Relaxed structures from a DFT study of B on Si's site next to Zn on Si's site in Si (Fd-3m)

They can include metastable forms, forms that only their symmetry keeps from distorting, and reference structures, such as a clean host or a free molecule. Many lattices were held, and may come from another functional. Learned potentials proposed many of the starting structures, and made any amorphous part.

A supercell with the defect (1 B, 214 Si and 1 Zn atoms, net moment 1 μB), relaxed in HSE06:
216
Lattice="16.3327 0 0 0 0 16.3327 0 -16.3327 0" pbc="T T T"
Si 11.605 -15.658 0.637
Si 14.29 -12.969 0.626
Si 6.128 -15.651 0.678
Si 0.745 -15.582 0.664
Si 3.426 -12.905 0.675
Si 8.851 -12.933 0.68
Si 0.679 -10.205 0.679
Si 6.129 -10.202 0.681
Si 11.573 -10.212 0.679
Si 3.397 -7.482 0.679
Si 8.84 -7.496 0.682
Si 14.288 -7.483 0.68
Si 6.126 -4.764 0.68
Si 11.54 -4.786 0.682
Si 0.663 -4.745 0.68
Si 14.203 -2.058 0.695
Si 3.406 -2.038 0.677
Si 8.845 -2.044 0.683
Si 4.764 -14.29 2.036
Si 10.234 -14.298 2.012
Si 15.647 -14.298 2.022
Si 2.04 -11.568 2.036
Si 7.487 -11.57 2.039
Si 12.936 -11.598 2.012
Si 10.209 -8.852 2.041
Si 4.76 -8.845 2.04
Si 15.65 -8.846 2.039
Si 2.031 -6.115 2.035
Si 7.483 -6.129 2.043
Si 12.924 -6.126 2.043
Si 4.764 -3.402 2.04
Si 10.199 -3.408 2.047
Si 15.614 -3.396 2.035
Si 2.034 -0.677 2.028
Si 7.487 -0.68 2.041
Si 12.889 -0.7 2.06
Si 3.405 -15.651 3.4
Si 8.862 -15.652 3.388
Si 14.287 -15.667 3.383
Si 0.679 -12.932 3.395
Si 6.127 -12.93 3.402
Si 11.573 -12.936 3.392
Si 3.401 -10.207 3.402
Si 8.847 -10.211 3.403
Si 14.289 -10.223 3.385
Si 0.675 -7.482 3.401
Si 6.121 -7.487 3.403
Si 11.568 -7.491 3.404
Si 3.397 -4.761 3.399
Si 8.841 -4.768 3.407
Si 14.287 -4.771 3.41
Si 0.663 -2.04 3.383
Si 6.126 -2.041 3.403
Si 11.54 -2.043 3.424
Si 2.036 -14.294 4.759
Si 7.493 -14.293 4.756
Si 12.934 -14.297 4.753
Si 4.762 -11.571 4.761
Si 10.211 -11.574 4.759
Si 15.648 -11.57 4.759
Si 12.931 -8.857 4.758
Si 2.038 -8.844 4.761
Si 7.485 -8.848 4.763
Si 4.759 -6.123 4.762
Si 10.208 -6.127 4.766
Si 15.646 -6.132 4.77
Si 2.031 -3.396 4.753
Si 7.483 -3.404 4.768
Si 12.924 -3.404 4.764
Si 4.767 -0.682 4.766
Si 10.192 -0.682 4.777
Si 15.648 -0.681 4.757
Si 0.676 -15.654 6.122
Si 11.571 -15.654 6.12
Si 6.129 -15.649 6.129
Si 3.4 -12.931 6.122
Si 8.85 -12.932 6.123
Si 14.29 -12.934 6.12
Si 0.68 -10.208 6.124
Si 6.124 -10.208 6.124
Si 11.569 -10.212 6.124
Si 3.401 -7.485 6.124
Si 8.846 -7.487 6.126
Si 14.287 -7.493 6.133
Si 0.675 -4.762 6.121
Si 6.121 -4.765 6.126
Si 11.568 -4.765 6.129
Si 3.397 -2.04 6.121
Si 8.841 -2.043 6.135
Si 14.288 -2.042 6.122
Si 4.755 -14.292 7.49
Si 10.213 -14.292 7.485
Si 15.651 -14.291 7.485
Si 2.039 -11.57 7.485
Si 7.486 -11.571 7.485
Si 12.932 -11.572 7.486
Si 15.648 -8.856 7.495
Si 4.762 -8.846 7.485
Si 10.209 -8.847 7.486
Si 2.038 -6.122 7.483
Si 7.485 -6.124 7.487
Si 12.931 -6.12 7.496
Si 4.76 -3.4 7.484
Si 10.209 -3.403 7.491
Si 15.649 -3.4 7.485
Si 2.039 -0.678 7.485
Si 7.493 -0.679 7.495
Si 12.931 -0.68 7.485
Si 14.292 -15.653 8.847
Si 0.679 -12.931 8.848
Si 6.123 -12.93 8.847
Si 11.572 -12.931 8.847
Si 3.402 -10.207 8.846
Si 8.847 -10.208 8.847
Si 0.68 -7.485 8.847
Si 6.124 -7.485 8.847
Si 3.4 -4.763 8.847
Si 8.848 -4.764 8.85
Si 0.679 -2.04 8.844
Si 6.129 -2.041 8.842
Si 3.386 -15.649 8.859
Si 8.863 -15.65 8.858
Si 14.29 -10.22 8.859
Si 11.57 -7.485 8.851
Si 14.289 -4.746 8.862
Si 11.573 -2.04 8.851
Si 2.014 -14.292 10.232
Si 7.491 -14.29 10.206
Si 12.934 -14.292 10.214
Si 4.76 -11.57 10.209
Si 10.212 -11.569 10.208
Si 15.656 -11.584 10.223
Si 2.039 -8.847 10.209
Si 7.486 -8.846 10.21
Si 12.932 -8.847 10.211
Si 4.762 -6.123 10.209
Si 10.212 -6.12 10.213
Si 15.648 -6.121 10.209
Si 2.04 -3.397 10.208
Si 7.487 -3.401 10.208
Si 12.935 -3.373 10.237
Si 4.775 -0.674 10.194
Si 10.227 -0.684 10.226
Si 15.655 -0.679 10.208
Si 3.425 -2.036 11.545
Si 0.633 -15.646 11.602
Si 6.13 -15.65 11.564
Si 11.594 -15.648 11.595
Si 14.291 -12.95 11.589
Si 3.395 -12.931 11.569
Si 8.85 -12.929 11.567
Si 0.679 -10.209 11.57
Si 6.123 -10.208 11.569
Si 11.572 -10.209 11.57
Si 3.4 -7.483 11.569
Si 8.85 -7.484 11.571
Si 14.29 -7.481 11.573
Si 0.678 -4.756 11.571
Si 6.127 -4.763 11.569
Si 11.573 -4.753 11.575
Si 8.851 -2.041 11.572
Si 14.29 -1.987 11.607
Si 4.771 -14.285 12.923
Si 10.211 -14.293 12.932
Si 2.014 -11.593 12.931
Si 7.491 -11.567 12.928
Si 12.934 -11.575 12.932
Si 4.755 -8.852 12.931
Si 10.213 -8.846 12.931
Si 15.651 -8.846 12.93
Si 2.037 -6.12 12.934
Si 7.493 -6.117 12.932
Si 12.934 -6.115 12.936
Si 4.763 -3.397 12.929
Si 10.234 -3.373 12.936
Si 15.646 -3.383 12.937
Si 2.072 -0.665 12.894
Si 7.488 -0.678 12.928
Si 15.526 -14.405 13.044
Si 13.046 -0.558 13.055
B 14.012 -15.368 14.007
Si 0.745 -2.028 14.222
Si 8.848 -15.654 14.292
Si 3.415 -15.644 14.283
Si 0.634 -12.963 14.285
Si 11.594 -12.956 14.287
Si 6.13 -12.926 14.288
Si 3.386 -10.22 14.288
Si 8.863 -10.219 14.289
Si 14.292 -10.208 14.292
Si 0.676 -7.483 14.293
Si 6.129 -7.49 14.288
Si 11.571 -7.482 14.293
Si 3.405 -4.762 14.29
Si 8.862 -4.749 14.291
Si 14.287 -4.746 14.305
Si 6.128 -2.039 14.29
Si 11.604 -1.998 14.297
Si 13.046 -14.415 15.53
Si 2.072 -14.254 15.636
Si 7.488 -14.289 15.649
Si 4.776 -11.554 15.646
Si 2.034 -3.389 15.649
Si 4.766 -0.676 15.648
Si 10.227 -11.587 15.655
Si 15.655 -11.569 15.651
Si 7.493 -8.856 15.65
Si 2.039 -8.846 15.65
Si 12.931 -8.847 15.651
Si 4.766 -6.126 15.653
Si 10.191 -6.139 15.653
Si 15.648 -6.119 15.652
Si 7.487 -3.402 15.651
Si 12.888 -3.422 15.671
Zn 15.677 -0.771 15.744
Si 10.206 -0.683 15.654

A supercell with the defect (1 B, 214 Si and 1 Zn atoms, net moment 3 μB), relaxed in HSE06:
216
Lattice="16.3327 0 0 0 0 16.3327 0 -16.3327 0" pbc="T T T"
Si 0.677 -15.654 0.676
Si 6.116 -15.655 0.674
Si 11.569 -15.651 0.68
Si 3.398 -12.935 0.68
Si 8.847 -12.932 0.682
Si 14.29 -12.93 0.679
Si 0.677 -10.212 0.676
Si 6.124 -10.209 0.681
Si 11.571 -10.207 0.68
Si 3.402 -7.487 0.678
Si 8.849 -7.484 0.68
Si 14.295 -7.477 0.672
Si 0.68 -4.762 0.676
Si 6.126 -4.762 0.677
Si 11.575 -4.758 0.675
Si 3.401 -2.041 0.677
Si 8.851 -2.038 0.675
Si 14.292 -2.039 0.678
Si 4.762 -14.293 2.042
Si 10.209 -14.292 2.045
Si 15.65 -14.293 2.041
Si 2.041 -11.57 2.041
Si 7.486 -11.57 2.042
Si 12.93 -11.57 2.044
Si 4.763 -8.848 2.042
Si 10.209 -8.848 2.042
Si 15.65 -8.847 2.039
Si 2.04 -6.125 2.037
Si 7.485 -6.125 2.041
Si 12.933 -6.122 2.04
Si 4.763 -3.401 2.038
Si 10.211 -3.401 2.039
Si 15.653 -3.401 2.039
Si 2.039 -0.682 2.039
Si 7.488 -0.677 2.04
Si 12.931 -0.679 2.041
Si 3.397 -15.656 3.407
Si 8.853 -15.655 3.412
Si 14.29 -15.652 3.405
Si 0.676 -12.931 3.405
Si 6.124 -12.933 3.404
Si 11.571 -12.933 3.408
Si 3.402 -10.211 3.403
Si 8.847 -10.209 3.404
Si 14.294 -10.215 3.409
Si 0.683 -7.485 3.401
Si 6.125 -7.487 3.403
Si 11.573 -7.485 3.403
Si 3.403 -4.766 3.397
Si 8.85 -4.764 3.4
Si 14.294 -4.758 3.405
Si 0.679 -2.041 3.402
Si 6.125 -2.043 3.401
Si 11.57 -2.036 3.404
Si 2.04 -14.292 4.768
Si 7.486 -14.293 4.766
Si 12.933 -14.295 4.774
Si 4.763 -11.573 4.765
Si 10.208 -11.57 4.765
Si 15.649 -11.586 4.782
Si 2.04 -8.85 4.763
Si 7.485 -8.849 4.765
Si 12.932 -8.849 4.766
Si 4.763 -6.126 4.763
Si 10.21 -6.125 4.765
Si 15.652 -6.123 4.764
Si 2.041 -3.404 4.757
Si 7.49 -3.402 4.763
Si 12.929 -3.403 4.764
Si 4.762 -0.681 4.766
Si 10.225 -0.677 4.782
Si 15.651 -0.683 4.767
Si 6.121 -15.654 6.13
Si 0.666 -15.65 6.138
Si 3.399 -12.932 6.129
Si 8.848 -12.933 6.128
Si 0.681 -10.211 6.127
Si 6.125 -10.212 6.126
Si 11.571 -10.211 6.128
Si 3.404 -7.49 6.123
Si 8.848 -7.488 6.126
Si 14.294 -7.482 6.129
Si 0.687 -4.755 6.132
Si 6.129 -4.767 6.123
Si 11.57 -4.76 6.128
Si 3.394 -2.05 6.132
Si 8.851 -2.041 6.127
Si 14.285 -2.03 6.136
Si 11.599 -15.657 6.156
Si 14.296 -12.96 6.156
Si 4.76 -14.292 7.488
Si 10.214 -14.292 7.488
Si 15.638 -14.337 7.546
Si 2.038 -11.573 7.49
Si 7.486 -11.572 7.487
Si 12.932 -11.575 7.49
Si 4.765 -8.851 7.486
Si 10.209 -8.847 7.487
Si 15.652 -8.849 7.488
Si 2.042 -6.129 7.484
Si 7.49 -6.125 7.488
Si 12.929 -6.123 7.486
Si 4.771 -3.402 7.485
Si 10.211 -3.399 7.489
Si 15.635 -3.41 7.473
Si 2.052 -0.662 7.476
Si 7.489 -0.679 7.489
Si 12.976 -0.666 7.546
Si 0.68 -12.94 8.849
Si 3.401 -10.212 8.847
Si 8.85 -10.212 8.849
Si 0.679 -7.486 8.848
Si 6.126 -7.487 8.844
Si 3.395 -4.754 8.838
Si 8.851 -4.762 8.848
Si 6.126 -2.04 8.849
Si 11.578 -2.041 8.846
Si 8.851 -15.651 8.851
Si 3.389 -15.648 8.861
Si 6.122 -12.931 8.851
Si 11.584 -12.945 8.851
Si 14.292 -10.211 8.851
Si 11.569 -7.483 8.852
Si 14.289 -4.75 8.855
Si 14.415 -15.776 9
Zn 0.445 -1.819 9.08
Si 1.981 -14.338 10.223
Si 7.485 -14.292 10.208
Si 12.955 -14.315 10.204
Si 4.746 -11.586 10.21
Si 10.217 -11.576 10.21
Si 15.652 -11.576 10.209
Si 2.039 -8.85 10.208
Si 7.488 -8.847 10.21
Si 12.932 -8.845 10.209
Si 4.763 -6.123 10.208
Si 10.227 -6.105 10.211
Si 15.653 -6.119 10.206
Si 2.054 -3.41 10.225
Si 7.49 -3.401 10.208
Si 12.979 -3.342 10.219
Si 4.761 -0.681 10.208
Si 10.215 -0.68 10.209
B 15.49 -0.516 10.37
Si 0.527 -15.776 11.445
Si 14.418 -1.886 11.442
Si 6.123 -15.652 11.57
Si 11.579 -15.65 11.571
Si 3.371 -12.959 11.564
Si 8.847 -12.931 11.57
Si 14.29 -12.938 11.571
Si 0.678 -10.211 11.569
Si 6.117 -10.214 11.565
Si 11.571 -10.207 11.57
Si 3.397 -7.482 11.565
Si 8.856 -7.476 11.564
Si 14.291 -7.482 11.569
Si 6.123 -4.759 11.566
Si 0.671 -4.75 11.572
Si 11.601 -4.73 11.562
Si 3.393 -2.03 11.575
Si 8.85 -2.039 11.568
Si 4.753 -14.295 12.927
Si 10.209 -14.291 12.931
Si 15.656 -14.316 12.905
Si 2.038 -11.575 12.928
Si 7.482 -11.569 12.93
Si 12.931 -11.568 12.93
Si 4.761 -8.846 12.928
Si 10.21 -8.843 12.928
Si 15.652 -8.846 12.927
Si 2.041 -6.123 12.932
Si 7.488 -6.122 12.927
Si 12.934 -6.114 12.925
Si 4.764 -3.402 12.932
Si 10.215 -3.399 12.926
Si 15.64 -3.342 12.881
Si 1.983 -0.667 12.883
Si 7.487 -0.68 12.928
Si 12.957 -0.684 12.903
Si 3.371 -15.658 14.261
Si 8.847 -15.652 14.291
Si 14.289 -15.649 14.282
Si 0.676 -12.944 14.276
Si 6.12 -12.934 14.289
Si 11.57 -12.929 14.291
Si 3.398 -10.21 14.288
Si 8.848 -10.207 14.289
Si 14.291 -10.207 14.29
Si 0.676 -7.484 14.29
Si 6.124 -7.484 14.287
Si 11.573 -7.48 14.287
Si 3.4 -4.76 14.29
Si 8.85 -4.759 14.286
Si 14.298 -4.731 14.258
Si 0.682 -2.041 14.283
Si 6.124 -2.036 14.291
Si 11.585 -2.037 14.274
Si 2.038 -14.293 15.645
Si 15.65 -11.577 15.643
Si 10.21 -6.122 15.65
Si 15.649 -6.106 15.634
Si 2.038 -3.399 15.65
Si 7.487 -3.401 15.649
Si 12.935 -3.397 15.643
Si 4.745 -0.677 15.636
Si 10.217 -0.678 15.643
Si 15.65 -0.68 15.644
Si 7.483 -14.292 15.652
Si 12.93 -14.291 15.652
Si 4.761 -11.571 15.652
Si 10.208 -11.569 15.653
Si 2.041 -8.848 15.651
Si 7.485 -8.847 15.651
Si 12.931 -8.843 15.651
Si 4.763 -6.125 15.651
